Computed properties of Ag4NiZn3 (P4/mmm)

Ag4NiZn3 was modelled from Mg4NiZn3 (P4/mmm; itself a constructed crystal) by replacing Mg by Ag.

Method
Our DFT code relaxed the cell in r2SCAN, with our DFT code's soft PAW datasets, plane waves to 500 eV, Gaussian smearing of 0.1 eV. That geometry also served for the hybrid HSE06 (our DFT code). A copy was also relaxed with PBEsol (our DFT code) and BEEF-vdW (VASP).

Computing times, on virtual CPUs of a shared Intel Xeon server
Method | k-points | One run
r2SCAN (our DFT code) | 11×11×3 | 1.8 min on 1 CPU
r2SCAN (GPAW) | 11×11×3 | not given
PBEsol (our DFT code) | 11×11×3 | 55 s on 1 CPU
BEEF-vdW (VASP) | 11×11×3 | not given
r2SCAN+rVV10 (our DFT code) | 11×11×3 | 78 s on 1 CPU
HSE06 (our DFT code) | 9×9×3 | 90 s on 6 CPUs
One run is the wall time to compute the 8-atom cell from scratch, at fixed geometry with those k-points, plus any analysis of its bands, orbitals and charges, which differs between methods.

A machine-learned potential finds that this structure, once disturbed, distorts and gains at least 19 meV per atom. The properties listed below are for a state with no moment on Ni. HSE06 tends to make a metal's bands too wide and its moments too large, so a GGA is often nearer to measurement. BEEF-vdW is a GGA with nonlocal correlation for dispersion forces, fitted with surface chemistry in mind. The density of states is a broadened average over interpolated bands, and can be 20% or more from the value at the Fermi level itself.

Structure
The crystal is tetragonal (P4/mmm). Its primitive cell in extended XYZ format, in Å:
8
Lattice="3.1208 0 0 0 3.1208 0 0 0 12.3307" pbc="T T T"
Ag 0 0 1.457
Ag 0 0 10.874
Ag 0 0 4.579
Ag 0 0 7.751
Ni 1.56 1.56 0
Zn 1.56 1.56 6.165
Zn 1.56 1.56 2.947
Zn 1.56 1.56 9.383

Stability
In r2SCAN it is unstable against its elements.

Properties
Property | r2SCAN | HSE06 | PBEsol | BEEF-vdW
Formation energy (eV/atom) | 0.060 | n/a | 0.017 | 0.049
Volume per atom (Å³) | 15.01 | n/a | 14.69 | 16.18
Density of states at E_F (states/eV per atom) | 0.39 | 0.29 | 0.40 | 0.43
Highest phonon at Γ (cm⁻¹) | n/a | n/a | 206 | n/a

It has no band gap in r2SCAN. It has none in HSE06 either. The machine-learned potential SevenNet-l3i5 has no result, as it relaxes the crystal to another structure.